Relaxed structures: I4mm BaSrTi2O6(110) [perovskite (100)] on Fm-3m CaO(100)

2 cells of BaSrTi2O6(110) on 5 of CaO(100), with [001] along [01-3]; the film is strained by −3.9% and −4.4% in the plane and +5.3% along its normal. The learned potential PET-MAD placed the film on the substrate, for up to three pairs of terminations. DFT then relaxed up to 6 Å on each side of the interface, with the rest of the substrate held and the rest of the film rigid, and the same atoms of each slab alone.

The interface (10 Ba, 40 Ca, 100 O, 10 Sr and 20 Ti atoms), relaxed in r2SCAN+rVV10:
180
Lattice="3.3892 6.7783 0 -6.7783 3.3892 0 0 0 51.2" pbc="T T F"
Ca -1.694 1.692 6.598
O -3.39 3.386 6.629
O -0.001 3.386 6.629
Ca -5.083 5.081 6.598
Ca -1.694 5.081 6.598
Ca 1.696 5.081 6.598
O -3.39 6.775 6.629
O -0.001 6.775 6.629
O 3.389 6.775 6.629
Ca -1.694 8.47 6.598
O -1.695 1.694 8.974
Ca -6.778 3.388 8.964
Ca -3.389 3.388 8.964
Ca 0.001 3.388 8.964
O -5.085 5.084 8.974
O -1.695 5.084 8.974
O 1.694 5.084 8.974
Ca -3.389 6.777 8.964
Ca 0.001 6.777 8.964
O -1.695 8.473 8.974
O 0 0 11.355
Ca -1.695 1.695 11.355
O -3.389 3.389 11.355
O 0 3.389 11.355
Ca -5.084 5.084 11.355
Ca -1.695 5.084 11.355
Ca 1.695 5.084 11.355
O -3.389 6.778 11.355
O 0 6.778 11.355
Ca -1.695 8.473 11.355
Ca 0 0 13.752
O -1.695 1.695 13.752
Ca -3.389 3.389 13.752
Ca 0 3.389 13.752
O -5.084 5.084 13.752
O -1.695 5.084 13.752
O 1.695 5.084 13.752
Ca -3.389 6.778 13.752
Ca 0 6.778 13.752
O -1.695 8.473 13.752
O 0 0 16.149
Ca -1.695 1.695 16.149
O -3.389 3.389 16.149
O 0 3.389 16.149
Ca -5.084 5.084 16.149
Ca -1.695 5.084 16.149
Ca 1.695 5.084 16.149
O -3.389 6.778 16.149
O 0 6.778 16.149
Ca -1.695 8.473 16.149
Ca 0 0 18.545
O -1.695 1.695 18.545
Ca -3.389 3.389 18.545
Ca 0 3.389 18.545
O -5.084 5.084 18.545
O -1.695 5.084 18.545
O 1.695 5.084 18.545
Ca -3.389 6.778 18.545
Ca 0 6.778 18.545
O -1.695 8.473 18.545
O -0.035 0.032 20.929
Ca -1.716 1.705 20.928
O -3.358 3.377 20.92
Ca -5.068 5.077 20.92
Ca 1.667 5.087 20.901
O -3.367 6.798 20.929
Ca -1.665 8.509 20.939
O -0.023 3.347 20.95
Ca -1.696 5.051 20.961
O -0.001 6.805 20.951
O -5.063 5.128 23.145
O 1.691 5.077 23.121
O -1.707 8.581 23.232
O -1.652 5.024 23.254
Ca -3.378 6.887 23.264
Ca -3.403 10.11 23.303
Ca -0.127 6.7 23.39
Ca 0.143 3.356 23.461
Ca -3.417 3.535 23.638
O -1.781 1.53 23.701
Ti -1.84 1.336 25.56
O -0.168 0.434 25.747
O 0.61 6.334 25.721
O -3.639 2.01 25.843
O -1.139 3.045 25.847
O 1.34 3.659 25.834
O -4.344 4.5 25.795
O -2.915 7.958 25.872
Ti -5.334 2.794 26.091
Ti -0.296 4.744 26.184
O -1.946 5.602 26.179
Ti -3.768 6.257 26.249
O -5.347 2.899 27.896
Sr 0.468 2.036 28.047
O -0.206 4.641 27.989
Ba 2.262 5.538 28.029
O -3.841 6.288 28.033
O -1.955 1.231 28.112
Ba -2.795 3.712 28.052
Sr -1.049 7.195 28.084
O -0.903 2.847 30.027
O -4.738 4.717 30.012
O 0.353 6.415 30.05
O -2.618 7.907 29.963
Ti -1.971 1.231 30.119
O -2.079 5.286 30.097
O 3.025 6.958 30.137
O -3.584 2.285 30.158
Ti -5.367 2.92 30.249
O 1.526 4.006 30.177
Ti -0.276 4.626 30.24
Ti -3.686 6.315 30.217
O -1.969 1.237 32.098
O -5.383 2.923 32.096
O -0.299 4.618 32.096
O -3.664 6.321 32.098
Ba 0.561 2.078 32.251
Sr -2.832 3.765 32.309
Sr 2.252 5.46 32.309
Ba -1.133 7.162 32.251
O -0.28 0.386 34.216
O -3.666 2.087 34.191
O -1.125 2.926 34.212
O 1.417 3.781 34.191
O -4.485 4.607 34.188
O -1.975 5.47 34.216
O 0.599 6.301 34.188
O -2.819 8.01 34.212
Ti -1.986 1.233 34.415
Ti -5.373 2.929 34.415
Ti -0.29 4.624 34.415
Ti -3.681 6.317 34.415
O -1.994 1.229 36.249
O -3.688 6.312 36.249
O -5.359 2.932 36.251
O -0.275 4.627 36.251
Ba -2.828 3.773 36.404
Ba 2.256 5.467 36.404
Sr 0.557 2.07 36.463
Sr -1.137 7.154 36.463
O -0.277 0.392 38.344
O -1.096 2.912 38.341
O -1.972 5.476 38.344
O -2.79 7.996 38.341
O -3.67 2.08 38.369
O 1.414 3.775 38.369
O -4.514 4.62 38.365
O 0.57 6.315 38.365
Ti -1.984 1.235 38.568
Ti -5.375 2.928 38.569
Ti -0.292 4.623 38.569
Ti -3.679 6.319 38.568
O -1.973 1.236 40.456
Ba 0.562 2.083 40.471
O -5.383 2.924 40.456
Sr -2.837 3.777 40.521
O -0.299 4.619 40.456
Sr 2.247 5.472 40.521
O -3.668 6.319 40.456
Ba -1.133 7.166 40.471
O -0.287 0.389 42.538
O -3.676 2.083 42.522
O -1.139 2.932 42.534
O 1.408 3.778 42.522
O -4.514 4.62 42.524
O -1.981 5.472 42.538
O 0.569 6.314 42.524
O -2.834 8.016 42.534
Ti -1.986 1.236 42.609
Ti -5.375 2.93 42.61
Ti -0.291 4.624 42.61
Ti -3.68 6.32 42.609
Sr 0.559 2.087 44.317
Sr -1.136 7.171 44.317
O -1.992 1.232 44.527
O -5.366 2.928 44.528
O -0.282 4.623 44.528
O -3.686 6.316 44.527
Ba -2.829 3.782 44.629
Ba 2.255 5.477 44.629

The strained slab of I4mm BaSrTi2O6(110) [perovskite (100)] alone (10 Ba, 60 O, 10 Sr and 20 Ti atoms), relaxed in r2SCAN+rVV10:
100
Lattice="3.3892 6.7783 0 -6.7783 3.3892 0 0 0 32" pbc="T T F"
O -0.284 0.392 6.639
O -3.669 2.096 6.634
O 1.415 3.791 6.634
O -4.546 4.647 6.648
O -1.979 5.476 6.638
O 0.538 6.341 6.647
O -1.1 2.924 6.656
O -2.794 8.007 6.656
Ti -1.98 1.244 6.836
Ti -5.368 2.94 6.836
Ti -0.284 4.634 6.836
Ti -3.674 6.328 6.836
O -1.983 1.241 8.683
Sr 0.562 2.094 8.732
O -5.363 2.941 8.683
O -0.28 4.636 8.683
O -3.677 6.325 8.683
Sr -1.133 7.178 8.732
Ba -2.824 3.786 8.764
Ba 2.259 5.481 8.764
O -0.179 0.6 10.711
O -3.77 1.89 10.723
O 1.314 3.585 10.723
O -1.874 5.684 10.711
O -1.318 3.033 10.844
O -3.013 8.117 10.844
Ti -1.98 1.244 10.924
Ti -5.372 2.939 10.923
O -4.321 4.535 10.861
Ti -0.286 4.633 10.923
O 0.762 6.229 10.861
Ti -3.672 6.326 10.924
O -1.967 1.25 12.797
O -5.38 2.937 12.796
O -0.297 4.631 12.796
O -3.662 6.334 12.797
Ba 0.564 2.091 12.951
Sr -2.83 3.778 13.009
Sr 2.254 5.473 13.009
Ba -1.131 7.175 12.951
O -0.278 0.399 14.915
O -3.664 2.1 14.891
O -1.122 2.939 14.912
O 1.419 3.794 14.891
O -4.483 4.62 14.887
O -1.973 5.483 14.915
O 0.601 6.314 14.887
O -2.817 8.023 14.912
Ti -1.984 1.247 15.115
Ti -5.371 2.942 15.115
Ti -0.287 4.637 15.115
Ti -3.679 6.33 15.115
O -1.991 1.242 16.949
O -3.686 6.326 16.949
O -5.356 2.945 16.951
O -0.272 4.64 16.951
Ba -2.826 3.786 17.104
Ba 2.258 5.48 17.104
Sr 0.559 2.083 17.162
Sr -1.135 7.167 17.162
O -0.275 0.405 19.044
O -1.094 2.925 19.04
O -1.97 5.489 19.044
O -2.788 8.009 19.04
O -3.667 2.093 19.069
O 1.417 3.788 19.069
O -4.511 4.634 19.065
O 0.572 6.328 19.065
Ti -1.982 1.248 19.268
Ti -5.373 2.941 19.268
Ti -0.289 4.636 19.268
Ti -3.677 6.332 19.268
O -1.971 1.249 21.156
Ba 0.564 2.096 21.171
O -5.38 2.938 21.156
Sr -2.835 3.79 21.221
O -0.297 4.632 21.156
Sr 2.249 5.485 21.221
O -3.665 6.333 21.156
Ba -1.131 7.179 21.171
O -0.284 0.402 23.238
O -3.674 2.096 23.222
O -1.137 2.945 23.234
O 1.41 3.791 23.222
O -4.512 4.633 23.224
O -1.979 5.485 23.238
O 0.572 6.327 23.224
O -2.831 8.029 23.234
Ti -1.983 1.249 23.309
Ti -5.372 2.943 23.309
Ti -0.289 4.638 23.309
Ti -3.678 6.333 23.309
Sr 0.561 2.101 25.017
Sr -1.134 7.184 25.017
O -1.989 1.245 25.227
O -5.364 2.942 25.227
O -0.28 4.636 25.227
O -3.684 6.329 25.227
Ba -2.827 3.796 25.329
Ba 2.257 5.49 25.329

The interface (10 Ba, 40 Ca, 100 O, 10 Sr and 20 Ti atoms), relaxed in r2SCAN+rVV10:
180
Lattice="3.3892 6.7783 0 -6.7783 3.3892 0 0 0 51.2" pbc="T T F"
Ca -1.694 1.692 6.561
O -3.39 3.386 6.592
O -0.001 3.386 6.592
Ca -5.083 5.081 6.561
Ca -1.694 5.081 6.561
Ca 1.696 5.081 6.561
O -3.39 6.775 6.592
O -0.001 6.775 6.592
O 3.389 6.775 6.592
Ca -1.694 8.47 6.561
O -1.695 1.694 8.937
Ca -6.778 3.388 8.927
Ca -3.389 3.388 8.927
Ca 0.001 3.388 8.927
O -5.085 5.084 8.937
O -1.695 5.084 8.937
O 1.694 5.084 8.937
Ca -3.389 6.777 8.927
Ca 0.001 6.777 8.927
O -1.695 8.473 8.937
O 0 0 11.318
Ca -1.695 1.695 11.318
O -3.389 3.389 11.318
O 0 3.389 11.318
Ca -5.084 5.084 11.318
Ca -1.695 5.084 11.318
Ca 1.695 5.084 11.318
O -3.389 6.778 11.318
O 0 6.778 11.318
Ca -1.695 8.473 11.318
Ca 0 0 13.715
O -1.695 1.695 13.715
Ca -3.389 3.389 13.715
Ca 0 3.389 13.715
O -5.084 5.084 13.715
O -1.695 5.084 13.715
O 1.695 5.084 13.715
Ca -3.389 6.778 13.715
Ca 0 6.778 13.715
O -1.695 8.473 13.715
O 0 0 16.111
Ca -1.695 1.695 16.111
O -3.389 3.389 16.111
O 0 3.389 16.111
Ca -5.084 5.084 16.111
Ca -1.695 5.084 16.111
Ca 1.695 5.084 16.111
O -3.389 6.778 16.111
O 0 6.778 16.111
Ca -1.695 8.473 16.111
Ca 0 0 18.508
O -1.695 1.695 18.508
Ca -3.389 3.389 18.508
Ca 0 3.389 18.508
O -5.084 5.084 18.508
O -1.695 5.084 18.508
O 1.695 5.084 18.508
Ca -3.389 6.778 18.508
Ca 0 6.778 18.508
O -1.695 8.473 18.508
Ca -1.673 1.664 20.911
O -3.374 3.382 20.888
O 0.002 3.401 20.911
Ca -5.121 5.051 20.884
Ca -1.674 5.117 20.882
Ca 1.68 5.118 20.914
O -3.424 6.781 20.889
O 0.015 6.796 20.903
Ca -1.696 8.463 20.897
O -3.397 10.137 20.903
Ca -3.341 3.408 23.153
Ca -0.024 3.429 23.227
O -5.079 5.005 23.2
O -1.742 5.15 23.186
Ca -3.478 6.724 23.16
O -1.697 8.442 23.224
O -1.63 1.739 23.271
O 1.633 5.062 23.366
Ca 0.013 6.886 23.424
Ca -3.331 10.05 23.437
O 0.175 7.542 25.899
O -3.205 9.474 25.965
Ba -0.753 1.759 26.137
Ba -2.304 6.852 26.145
O -1.491 4.269 26.216
O -4.905 6.029 26.239
Sr 1.127 5.166 26.293
Sr -4.144 3.444 26.398
O -2.478 2.625 28.116
O -0.57 5.952 28.141
O 1.921 6.935 28.149
O -1.556 8.447 28.096
O 0.124 3.339 28.249
O -5.66 4.245 28.174
Ti -1.51 4.295 28.193
O -3.158 5.242 28.211
Ti -4.906 6.006 28.189
O -4.129 7.755 28.157
Ti 0.177 7.673 28.335
Ti -3.21 9.392 28.329
O -1.513 4.295 30.21
O -4.9 5.995 30.228
O 0.162 7.684 30.184
O -3.195 9.38 30.188
Sr -0.632 1.802 30.318
Ba -4.037 3.482 30.294
Ba 1.018 5.114 30.295
Sr -2.393 6.79 30.316
O -2.323 2.588 32.246
O -3.199 5.151 32.25
O 1.885 6.846 32.25
O -4.018 7.671 32.246
O 0.187 3.45 32.274
O -5.741 4.296 32.271
O -0.657 5.991 32.271
O -1.508 8.534 32.274
Ti -1.519 4.298 32.474
Ti -4.906 5.994 32.474
Ti 0.178 7.689 32.474
Ti -3.213 9.382 32.474
O -1.526 4.294 34.308
O -4.891 5.997 34.309
O 0.193 7.691 34.309
O -3.221 9.377 34.308
Ba -0.666 1.754 34.463
Sr -4.059 3.441 34.521
Sr 1.024 5.135 34.521
Ba -2.361 6.837 34.463
O -2.352 2.602 36.424
O 0.19 3.457 36.403
O -5.712 4.282 36.399
O -3.202 5.145 36.427
O -0.629 5.977 36.399
O 1.882 6.84 36.427
O -4.046 7.685 36.424
O -1.505 8.54 36.403
Ti -1.517 4.3 36.627
Ti -4.908 5.993 36.627
Ti 0.176 7.687 36.627
Ti -3.212 9.383 36.627
O -1.502 4.302 38.462
O -4.915 5.988 38.461
O 0.168 7.683 38.461
O -3.197 9.386 38.462
Ba -4.055 3.448 38.616
Ba 1.028 5.143 38.616
Sr -0.67 1.746 38.674
Sr -2.365 6.83 38.674
O -2.349 2.595 40.553
O 0.177 3.439 40.562
O -5.753 4.297 40.567
Ti -1.515 4.296 40.644
O -3.203 5.152 40.555
Ti -4.906 5.991 40.646
O -0.669 5.991 40.567
O 1.881 6.846 40.555
O -4.043 7.678 40.553
Ti 0.178 7.686 40.646
O -1.518 8.523 40.562
Ti -3.21 9.38 40.644
O -1.518 4.292 42.616
O -4.901 5.992 42.617
O 0.183 7.686 42.617
O -3.212 9.376 42.616
Ba -0.669 1.756 42.666
Sr -4.062 3.454 42.737
Sr 1.021 5.149 42.737
Ba -2.364 6.84 42.666
Ti -1.528 4.305 44.546
Ti -4.917 6.002 44.546
Ti 0.167 7.696 44.546
Ti -3.223 9.389 44.546
O 0.199 3.46 44.649
O -3.209 5.118 44.649
O 1.875 6.813 44.649
O -1.496 8.543 44.649
O -2.357 2.598 44.663
O -5.725 4.282 44.653
O -0.641 5.976 44.653
O -4.052 7.681 44.663

The strained slab of I4mm BaSrTi2O6(110) [perovskite (100)] alone (10 Ba, 60 O, 10 Sr and 20 Ti atoms), relaxed in r2SCAN+rVV10:
100
Lattice="3.3892 6.7783 0 -6.7783 3.3892 0 0 0 32" pbc="T T F"
Ba -0.677 1.747 6.705
Ba -2.371 6.831 6.705
O -1.526 4.289 6.774
O -4.912 5.984 6.774
O 0.172 7.679 6.773
O -3.221 9.373 6.773
Sr -4.065 3.441 6.983
Sr 1.019 5.137 6.983
O -2.523 2.671 8.759
O 0.089 3.279 8.781
O -5.607 4.213 8.754
Ti -1.523 4.29 8.822
O -3.137 5.301 8.788
O -0.523 5.907 8.754
Ti -4.914 5.984 8.82
O 1.947 6.995 8.788
Ti 0.17 7.678 8.822
O -4.218 7.755 8.759
O -1.605 8.363 8.781
Ti -3.218 9.373 8.823
O -1.519 4.292 10.791
O -4.923 5.981 10.792
O 0.161 7.676 10.791
O -3.213 9.376 10.791
Sr -0.677 1.748 10.901
Ba -4.064 3.443 10.895
Ba 1.019 5.137 10.895
Sr -2.372 6.831 10.901
O -2.336 2.58 12.836
O -3.212 5.144 12.839
O 1.872 6.839 12.839
O -4.031 7.664 12.836
O 0.174 3.443 12.864
O -5.754 4.289 12.86
O -0.67 5.984 12.86
O -1.52 8.527 12.864
Ti -1.532 4.291 13.063
Ti -4.919 5.987 13.063
Ti 0.165 7.682 13.063
Ti -3.226 9.375 13.063
O -1.539 4.286 14.897
O -4.904 5.989 14.899
O 0.18 7.684 14.899
O -3.234 9.37 14.897
Ba -0.679 1.747 15.052
Sr -4.072 3.433 15.111
Sr 1.012 5.128 15.111
Ba -2.373 6.83 15.052
O -2.365 2.594 17.014
O 0.177 3.45 16.992
O -5.725 4.275 16.989
O -3.215 5.138 17.017
O -0.642 5.97 16.989
O 1.869 6.832 17.017
O -4.059 7.678 17.014
O -1.517 8.533 16.992
Ti -1.53 4.292 17.216
Ti -4.921 5.986 17.216
Ti 0.163 7.68 17.216
Ti -3.225 9.376 17.216
O -1.515 4.295 19.052
O -4.928 5.981 19.051
O 0.156 7.676 19.051
O -3.209 9.379 19.052
Ba -4.068 3.441 19.206
Ba 1.016 5.136 19.206
Sr -0.683 1.739 19.264
Sr -2.378 6.823 19.264
O -2.362 2.587 21.143
O -3.216 5.145 21.145
O 1.868 6.839 21.145
O -4.056 7.671 21.143
O 0.164 3.432 21.151
O -5.766 4.29 21.156
Ti -1.528 4.289 21.234
Ti -4.919 5.984 21.235
O -0.682 5.984 21.156
Ti 0.165 7.679 21.235
O -1.531 8.516 21.151
Ti -3.223 9.372 21.234
O -1.53 4.285 23.206
O -4.914 5.985 23.206
O 0.17 7.679 23.206
O -3.225 9.369 23.206
Ba -0.682 1.748 23.256
Sr -4.075 3.447 23.327
Sr 1.008 5.142 23.327
Ba -2.377 6.832 23.256
Ti -1.541 4.298 25.135
Ti -4.93 5.994 25.136
Ti 0.154 7.689 25.136
Ti -3.236 9.382 25.135
O 0.186 3.453 25.239
O -5.738 4.275 25.242
O -3.222 5.111 25.238
O -0.654 5.969 25.242
O 1.862 6.806 25.238
O -1.508 8.536 25.239
O -2.37 2.59 25.252
O -4.065 7.674 25.252
